Relaxed structures: Pbam PbZrO3(011) on P42/mmc PtS(110)

1 cell of PbZrO3(011) on 3 of PtS(110), with [100] along [001]; the film is strained by +4.1% and +2.6% in the plane and −2.1% along its normal. The learned potential PET-MAD placed the film on the substrate, for up to three pairs of terminations. DFT then relaxed up to 6 Å on each side of the interface, with the rest of the substrate held and the rest of the film rigid, and the same atoms of each slab alone.

The interface (72 O, 24 Pb, 54 Pt, 54 S and 24 Zr atoms), relaxed in r2SCAN+rVV10:
228
Lattice="0 6.1213 0 -14.7493 0 0 0 0 56" pbc="T T F"
Pt -11.448 5.682 7.324
Pt -6.531 5.682 7.324
Pt -1.615 5.682 7.324
S -10.036 1.291 7.391
S -5.12 1.291 7.391
S -0.203 1.291 7.391
S -14.565 4.382 7.4
S -9.649 4.382 7.4
S -4.732 4.382 7.4
Pt -11.001 2.947 8.653
Pt -6.084 2.947 8.653
Pt -1.168 2.947 8.653
Pt -13.614 6.05 8.759
Pt -8.697 6.05 8.759
Pt -3.781 6.05 8.759
S -12.332 1.513 9.931
S -7.416 1.513 9.931
S -2.499 1.513 9.931
S -12.24 4.539 9.948
S -7.323 4.539 9.948
S -2.407 4.539 9.948
Pt -11.043 6.115 11.136
Pt -6.127 6.115 11.136
Pt -1.21 6.115 11.136
Pt -13.502 3.052 11.177
Pt -8.586 3.052 11.177
Pt -3.67 3.052 11.177
S -9.833 1.53 12.38
S -4.916 1.53 12.38
S 0 1.53 12.38
S -9.833 4.591 12.38
S -4.916 4.591 12.38
S 0 4.591 12.38
Pt -13.52 0 13.609
Pt -8.604 0 13.609
Pt -3.687 0 13.609
Pt -11.062 3.061 13.609
Pt -6.146 3.061 13.609
Pt -1.229 3.061 13.609
S -12.291 1.53 14.838
S -7.375 1.53 14.838
S -2.458 1.53 14.838
S -12.291 4.591 14.838
S -7.375 4.591 14.838
S -2.458 4.591 14.838
Pt -11.062 0 16.067
Pt -6.146 0 16.067
Pt -1.229 0 16.067
Pt -13.52 3.061 16.067
Pt -8.604 3.061 16.067
Pt -3.687 3.061 16.067
S -9.833 1.53 17.296
S -4.916 1.53 17.296
S 0 1.53 17.296
S -9.833 4.591 17.296
S -4.916 4.591 17.296
S 0 4.591 17.296
Pt -13.52 0 18.526
Pt -8.604 0 18.526
Pt -3.687 0 18.526
Pt -11.062 3.061 18.526
Pt -6.146 3.061 18.526
Pt -1.229 3.061 18.526
S -12.291 1.53 19.755
S -7.375 1.53 19.755
S -2.458 1.53 19.755
S -12.291 4.591 19.755
S -7.375 4.591 19.755
S -2.458 4.591 19.755
Pt -11.062 0 20.984
Pt -6.146 0 20.984
Pt -1.229 0 20.984
Pt -13.52 3.061 20.984
Pt -8.604 3.061 20.984
Pt -3.687 3.061 20.984
S -9.833 1.53 22.213
S -4.916 1.53 22.213
S 0 1.53 22.213
S -9.833 4.591 22.213
S -4.916 4.591 22.213
S 0 4.591 22.213
Pt -13.542 0 23.442
Pt -3.667 0.011 23.386
Pt -11.114 3.056 23.415
Pt -1.218 3.077 23.389
Pt -6.136 3.043 23.49
Pt -8.596 6.101 23.501
S -2.422 1.545 24.565
S -2.444 4.621 24.595
S -12.363 1.55 24.664
S -7.377 4.545 24.746
S -12.323 4.58 24.653
S -7.33 1.483 24.768
Pt -11.042 0.046 25.818
Pt -1.252 0.026 25.849
Pt -3.608 3.048 25.793
Pt -13.682 3.064 25.887
Pt -8.649 3.04 25.963
Pt -6.003 6.013 25.973
S -4.445 1.315 27
S -0.252 4.52 27.087
S -9.792 4.669 27.069
S -0.204 1.602 27.17
S -10.199 1.684 27.184
S -4.816 4.449 27.243
Pt -11.53 3.471 27.771
Pt -1.582 3.095 28.242
Pt -5.662 2.612 28.329
O -12.102 5.284 28.573
Pb -7.349 5.911 28.626
Zr -3.508 0.205 29.429
O -5.555 0.845 29.439
O -7.042 3.74 29.38
Pb -14.127 5.801 29.411
O -2.332 4.646 29.537
Zr -10.589 0.149 29.577
O -2.3 1.764 29.847
O -13.94 3.508 29.95
O -9.602 1.793 30.334
O -9.52 4.907 30.465
O -12.15 0.562 30.835
Pb -11.923 3.051 31.015
Zr -0.861 3.19 30.99
Zr -8.224 3.292 30.981
Pb -4.636 3.475 31.2
O -4.207 5.834 31.25
O -7.135 1.644 31.772
O -6.819 4.606 31.947
O -14.672 1.827 32.095
O -14.736 4.967 32.061
O -2.428 3.605 32.433
Zr -5.837 0.285 32.578
Zr -13.165 0.2 32.721
Pb -9.317 0.703 32.74
O -9.304 3.126 32.835
Pb -2.004 6.013 32.754
O -11.894 1.804 33.281
O -11.906 4.839 33.328
O -4.643 1.825 33.433
O -4.787 4.838 33.798
O -7.271 0.115 34.135
Pb -14.556 2.928 34.292
Zr -3.382 3.217 34.292
Zr -10.746 3.409 34.283
Pb -7.016 3.723 34.273
O -14.182 0.548 34.482
O -2.058 5.011 34.889
O -1.891 1.964 34.999
O -9.702 1.589 35.27
O -9.521 4.659 35.377
O -12.154 3.01 35.789
Zr -0.843 0.145 35.987
Zr -8.215 0.335 35.977
Pb -11.798 0.629 35.977
Pb -4.591 5.951 35.997
O -4.278 3.475 36.151
O -6.773 4.859 36.515
O -6.911 1.774 36.659
O -14.453 4.847 36.92
O -14.586 1.796 37.046
O -2.349 0.44 37.409
Pb -2.091 2.881 37.598
Zr -5.772 3.207 37.582
Zr -13.157 3.402 37.58
Pb -9.542 3.672 37.574
O -9.204 6.051 37.779
O -11.847 1.594 38.19
O -11.662 4.639 38.317
O -4.72 5.034 38.542
O -4.536 1.963 38.669
O -7.184 3.619 39.08
Zr -3.232 0.15 39.277
Zr -10.617 0.344 39.275
Pb -14.311 0.672 39.26
Pb -6.86 5.994 39.287
O -14.031 3.117 39.453
O -1.794 1.763 39.806
O -1.928 4.834 39.94
O -9.477 1.781 40.193
O -9.607 4.821 40.347
O -12.109 0.073 40.708
Pb -4.602 2.928 40.881
Zr -8.177 3.217 40.88
Zr -0.792 3.409 40.871
Pb -11.811 3.723 40.862
O -4.228 0.548 41.071
O -6.853 5.011 41.478
O -6.686 1.964 41.588
O -14.497 1.589 41.858
O -14.316 4.659 41.965
O -2.2 3.01 42.378
Zr -5.638 0.145 42.575
Zr -13.01 0.335 42.565
Pb -1.843 0.629 42.566
Pb -9.386 5.951 42.585
O -9.073 3.475 42.739
O -11.608 4.821 43.019
O -11.704 1.734 43.335
O -4.676 1.873 43.524
O -4.471 4.913 43.565
O -7.15 0.511 44.027
Pb -6.978 2.833 44.038
Pb -14.387 3.704 44.05
Zr -10.585 3.254 44.185
Zr -3.193 3.355 44.154
O -14.092 6.029 44.318
O -2.139 1.443 44.802
O -1.695 4.584 44.758
O -9.593 5.179 44.934
O -9.367 2.084 45.287
Pb -4.058 0.485 45.72
O -11.947 3.702 45.687
Pb -11.383 0.032 45.913
Zr -0.683 0.102 45.996
Zr -8.088 0.263 45.972
O -4.08 3.213 46.08
O -6.918 4.87 46.543
O -14.442 1.709 46.68
O -6.814 1.733 46.734
O -14.372 4.827 47.048
Zr -13.234 3.184 47.136
Zr -5.777 3.399 47.167
O -2.372 5.912 47.152
O -9.566 0.416 47.384
Pb -9.707 2.602 47.842
Pb -2.619 3.856 47.978
O -11.833 2.654 48.365
O -4.738 3.792 48.727

The strained slab of Pbam PbZrO3(011) alone (72 O, 24 Pb and 24 Zr atoms), relaxed in r2SCAN+rVV10:
120
Lattice="0 6.1213 0 -14.7493 0 0 0 0 33.6" pbc="T T F"
O -11.699 5.879 6.51
O -4.607 0.928 6.923
Pb -13.811 5.831 7.268
Pb -6.744 0.962 7.418
O -6.865 3.158 7.843
Zr -10.648 0.162 8.053
Zr -3.183 0.367 8.106
O -14.045 3.77 8.082
O -2.056 4.835 8.191
O -9.603 1.823 8.497
O -1.964 1.829 8.559
O -9.522 4.811 8.692
O -12.34 0.338 9.148
Zr -0.979 3.443 9.233
Zr -8.34 3.308 9.252
Pb -5.051 3.497 9.33
Pb -12.354 3.081 9.531
O -4.464 5.966 9.558
O -7.01 1.473 9.902
O -6.839 4.502 10.302
O -14.281 2.106 10.427
O -14.72 5.087 10.473
O -2.324 3.64 10.912
Zr -5.836 0.297 11.049
Zr -13.225 0.198 11.075
Pb -9.464 0.715 11.198
O -9.255 3.03 11.199
Pb -2.037 5.96 11.176
O -11.941 4.747 11.643
O -11.736 1.677 11.695
O -4.727 1.826 11.901
O -4.816 4.853 12.208
O -7.379 0.106 12.483
Pb -7.037 3.721 12.645
Pb -14.577 2.927 12.664
Zr -3.403 3.216 12.664
Zr -10.767 3.408 12.655
O -14.203 0.546 12.854
O -2.079 5.01 13.261
O -1.912 1.963 13.371
O -9.723 1.588 13.642
O -9.541 4.657 13.749
O -12.175 3.009 14.161
Zr -8.236 0.334 14.349
Pb -11.818 0.628 14.349
Zr -0.864 0.144 14.358
Pb -4.612 5.949 14.369
O -4.299 3.474 14.522
O -6.794 4.857 14.887
O -6.932 1.772 15.03
O -14.473 4.845 15.291
O -14.607 1.794 15.418
O -2.37 0.438 15.78
Pb -9.563 3.671 15.946
Pb -2.112 2.879 15.97
Zr -5.793 3.205 15.954
Zr -13.178 3.401 15.952
O -9.225 6.05 16.151
O -11.868 1.593 16.561
O -11.683 4.638 16.688
O -4.741 5.033 16.914
O -4.557 1.962 17.041
O -7.204 3.618 17.451
Zr -3.253 0.149 17.648
Zr -10.637 0.342 17.646
Pb -14.332 0.67 17.631
Pb -6.881 5.993 17.658
O -14.052 3.116 17.825
O -1.815 1.762 18.178
O -1.949 4.832 18.312
O -9.498 1.779 18.565
O -9.628 4.819 18.718
O -12.13 0.071 19.08
Zr -0.813 3.408 19.243
Pb -11.832 3.721 19.233
Pb -4.622 2.927 19.253
Zr -8.198 3.216 19.252
O -4.248 0.546 19.442
O -6.874 5.01 19.85
O -6.707 1.963 19.959
O -14.518 1.588 20.23
O -14.337 4.657 20.337
O -2.221 3.009 20.75
Zr -5.659 0.144 20.947
Zr -13.031 0.334 20.937
Pb -1.864 0.628 20.937
Pb -9.407 5.949 20.957
O -9.094 3.474 21.111
O -11.629 4.82 21.391
O -11.724 1.733 21.706
O -4.697 1.872 21.896
O -4.492 4.912 21.937
O -7.171 0.51 22.399
Pb -6.999 2.832 22.41
Pb -14.408 3.702 22.422
Zr -3.214 3.354 22.526
Zr -10.605 3.252 22.557
O -14.113 6.028 22.69
O -1.715 4.583 23.13
O -2.16 1.442 23.174
O -9.614 5.178 23.306
O -9.388 2.083 23.658
Pb -4.079 0.484 24.092
O -11.968 3.701 24.059
Pb -11.403 0.031 24.284
Zr -8.109 0.262 24.344
Zr -0.704 0.1 24.368
O -4.101 3.211 24.452
O -6.939 4.869 24.915
O -14.463 1.708 25.052
O -6.835 1.732 25.105
O -14.393 4.826 25.419
Zr -13.255 3.183 25.507
Zr -5.798 3.398 25.538
O -2.393 5.911 25.524
O -9.586 0.415 25.756
Pb -9.728 2.6 26.213
Pb -2.639 3.855 26.349
O -11.853 2.652 26.736
O -4.759 3.79 27.099
